Relaxed surfaces of GeSnTe2 (R3m)

Miller indices refer to the conventional cell with roughly a = 8.7 Å, c = 22.5 Å. A slab's termination, or an adsorbate's site, needn't be the most stable one. Unless it was free, the lattice is the bulk crystal's, which may come from another functional.

A (01-12) slab (8 Ge, 8 Sn and 16 Te atoms), relaxed in r2SCAN with the first 16 atoms held:
32
Lattice="8.6681 0 0 0 9.0173 0 0 0 23.9274" pbc="T T F"
Ge 4.334 4.783 10.239
Ge 4.334 0.311 10.29
Sn 0 0.403 10.325
Sn 0 4.883 10.292
Te 2.251 2.882 10.416
Te 6.417 2.882 10.416
Te 2.249 7.408 10.543
Te 6.419 7.408 10.543
Sn 2.177 2.791 13.429
Sn 6.491 2.791 13.429
Ge 2.187 7.264 13.385
Ge 6.482 7.264 13.385
Te 4.334 0.703 13.533
Te 4.334 5.403 13.547
Te 0 0.717 13.66
Te 0 5.408 13.664
Te 0 0.783 7.341
Te 0 5.084 7.309
Te 4.334 5.051 7.431
Te 4.334 0.742 7.461
Sn 2.179 7.082 7.53
Sn 6.489 7.082 7.53
Ge 2.185 2.544 7.626
Ge 6.483 2.544 7.626
Ge 0 0.359 16.39
Ge 0 4.93 16.407
Te 2.09 7.568 16.359
Te 6.578 7.568 16.359
Sn 4.334 0.475 16.487
Te 2.084 3.09 16.489
Te 6.585 3.09 16.489
Sn 4.334 5.032 16.517

A (11-20) slab (12 Ge, 12 Sn and 24 Te atoms), relaxed in r2SCAN with the first 24 atoms held:
48
Lattice="9.0173 0 0 0.6849 12.4891 0 0 0 27.4456" pbc="T T F"
Te 2.882 6.376 11.471
Te 7.408 6.503 11.474
Ge 7.264 9.345 11.536
Sn 2.791 9.389 11.546
Te 7.048 0.132 11.64
Te 2.557 0.258 11.637
Ge 2.413 3.1 11.575
Sn 6.957 3.144 11.566
Ge 4.477 0.006 13.723
Te 4.87 3.249 13.723
Te 0.552 3.263 13.723
Sn 0.403 6.285 13.723
Sn 4.883 6.252 13.723
Te 0.717 9.62 13.723
Te 5.408 9.624 13.723
Ge 9.634 12.444 13.723
Te 7.048 0.132 15.805
Te 2.557 0.258 15.808
Ge 2.413 3.1 15.87
Sn 6.957 3.144 15.88
Ge 7.264 9.345 15.909
Sn 2.791 9.389 15.9
Te 2.882 6.376 15.974
Te 7.408 6.503 15.972
Te 2.562 0.353 7.255
Te 2.885 6.391 7.343
Sn 3.078 9.311 7.463
Ge 2.709 3.055 7.623
Te 4.892 3.349 9.303
Te 0.824 9.616 9.321
Sn 0.427 0.066 9.431
Te 0.647 3.466 9.423
Ge 4.751 6.115 9.358
Ge 0.961 6.235 9.409
Te 5.361 9.489 9.352
Sn 5.256 12.452 9.374
Sn 0.427 0.066 18.014
Te 0.647 3.466 18.022
Ge 0.961 6.235 18.036
Te 4.892 3.349 18.142
Ge 4.751 6.115 18.088
Te 5.361 9.489 18.094
Te 0.824 9.616 18.124
Sn 5.256 12.452 18.072
Ge 2.709 3.055 19.822
Sn 3.078 9.311 19.982
Te 2.885 6.391 20.103
Te 2.562 0.353 20.191

A (01-12) slab (8 Ge, 8 Sn and 16 Te atoms), relaxed in r2SCAN with the first 16 atoms held:
32
Lattice="8.6681 0 0 0 9.0173 0 0 0 23.9492" pbc="T T F"
Ge 2.148 2.413 10.286
Ge 6.521 2.413 10.286
Sn 2.157 6.957 10.33
Sn 6.511 6.957 10.33
Te 0 0.552 10.448
Te 0 4.87 10.434
Te 4.334 0.556 10.565
Te 4.334 4.884 10.561
Ge 4.334 0.311 13.436
Ge 4.334 4.783 13.385
Sn 0 4.883 13.437
Sn 0 0.403 13.47
Te 2.251 2.882 13.561
Te 6.417 2.882 13.561
Te 2.249 7.408 13.688
Te 6.419 7.408 13.688
Te 2.071 7.275 7.35
Te 6.597 7.275 7.35
Te 2.078 2.725 7.466
Te 6.59 2.725 7.466
Ge 0 0.103 7.637
Sn 4.334 0.196 7.553
Ge 0 4.572 7.65
Sn 4.334 4.666 7.563
Te 4.334 0.551 16.394
Te 4.334 5.232 16.368
Ge 2.199 7.027 16.417
Ge 6.469 7.027 16.417
Te 0 0.576 16.536
Sn 2.185 2.552 16.528
Sn 6.484 2.552 16.528
Te 0 5.263 16.491

A (01-15) slab (12 Ge, 12 Sn and 24 Te atoms), relaxed in r2SCAN with the first 16 atoms held:
48
Lattice="8.6681 0 0 4.334 14.5876 0 0 0 24.7163" pbc="T T F"
Te 8.668 7.251 11.049
Te 6.585 14.462 11
Te 10.751 14.462 11
Te 4.334 7.206 11.156
Ge 4.334 1.669 11.654
Sn 8.668 1.737 11.745
Ge 6.521 9.003 11.699
Ge 10.816 9.003 11.699
Te 8.668 11.159 12.885
Te 4.334 11.118 13.005
Te 2.249 3.911 13.052
Te 6.419 3.911 13.052
Ge 4.334 5.755 13.646
Sn 8.668 5.823 13.716
Sn 6.511 13.09 13.684
Sn 10.825 13.09 13.684
Te 2.075 6.284 7.287
Te 6.593 6.284 7.287
Te 4.334 13.6 7.349
Te 8.668 13.477 7.435
Ge 2.196 0.516 8.23
Ge 6.472 0.516 8.23
Ge 8.668 7.86 8.226
Sn 4.334 7.981 8.17
Te 8.668 2.979 9.046
Te 4.334 2.945 9.153
Te 6.585 10.335 9.217
Te 10.752 10.335 9.217
Sn 2.157 4.831 9.825
Sn 6.511 4.831 9.825
Ge 8.668 12.088 9.81
Sn 4.334 12.155 9.876
Te 4.334 0.85 14.839
Te 6.42 8.047 14.79
Te 10.916 8.047 14.79
Te 8.668 0.826 14.925
Ge 4.334 9.836 15.44
Ge 2.197 2.619 15.482
Ge 6.471 2.619 15.482
Sn 8.668 9.931 15.548
Te 4.334 4.778 16.675
Te 8.668 4.805 16.783
Te 6.419 12.209 16.795
Te 10.917 12.209 16.795
Ge 4.334 13.954 17.323
Sn 2.205 6.637 17.414
Sn 6.464 6.637 17.414
Sn 8.668 14.021 17.455

A (12-32) slab (16 Ge, 16 Sn and 32 Te atoms), relaxed in r2SCAN with the first 32 atoms held:
64
Lattice="12.5079 0 0 5.5133 14.184 0 0 0 24.097" pbc="T T F"
Sn 2.98 1.498 9.93
Ge 9.28 1.476 9.891
Te 12.11 1.78 9.923
Ge 12.063 8.511 9.893
Sn 5.717 8.628 9.931
Te 14.877 8.754 9.971
Te 8.726 8.928 10.027
Te 5.984 1.719 10.078
Ge 2.78 5.751 11.304
Sn 8.987 5.791 11.286
Te 11.991 6.057 11.293
Ge 11.763 12.829 11.279
Sn 5.504 12.89 11.299
Te 8.504 13.033 11.345
Te 14.617 13.213 11.402
Te 5.609 6.017 11.455
Ge 6.056 2.9 12.645
Ge 8.787 10.049 12.642
Sn 12.218 3.017 12.682
Te 8.87 3.143 12.722
Sn 14.994 10.071 12.681
Te 11.616 10.353 12.675
Te 2.719 3.317 12.778
Te 5.49 10.292 12.83
Sn 2.98 0.18 14.037
Te 5.984 0.447 14.045
Ge 5.756 7.218 14.03
Sn 12.005 7.279 14.05
Ge 9.28 0.14 14.055
Te 15.004 7.423 14.096
Te 12.11 0.406 14.206
Te 8.609 7.602 14.153
Te 5.48 7.391 7.248
Te 2.763 0.197 7.291
Te 9.178 0.411 7.336
Te 11.955 7.394 7.364
Sn 6.258 0.266 7.489
Sn 9.016 7.36 7.486
Ge 12.533 0.178 7.616
Ge 15.274 7.257 7.626
Te 8.843 4.634 8.536
Te 5.348 11.779 8.527
Te 2.476 4.726 8.672
Sn 5.877 4.764 8.69
Ge 12.197 4.952 8.714
Te 11.482 11.779 8.669
Sn 14.885 11.919 8.668
Ge 8.687 11.983 8.74
Ge 2.898 4.292 15.376
Te 5.677 4.576 15.382
Ge 5.672 11.253 15.432
Te 8.449 11.572 15.438
Sn 9.081 4.273 15.487
Te 12.054 4.538 15.525
Sn 11.828 11.463 15.45
Te 14.803 11.714 15.452
Ge 12.418 1.961 16.486
Ge 8.885 9.033 16.49
Te 9.004 1.606 16.644
Sn 6.124 1.875 16.604
Te 5.539 8.801 16.601
Sn 15.166 8.975 16.597
Te 2.62 1.882 16.655
Te 11.595 8.846 16.723
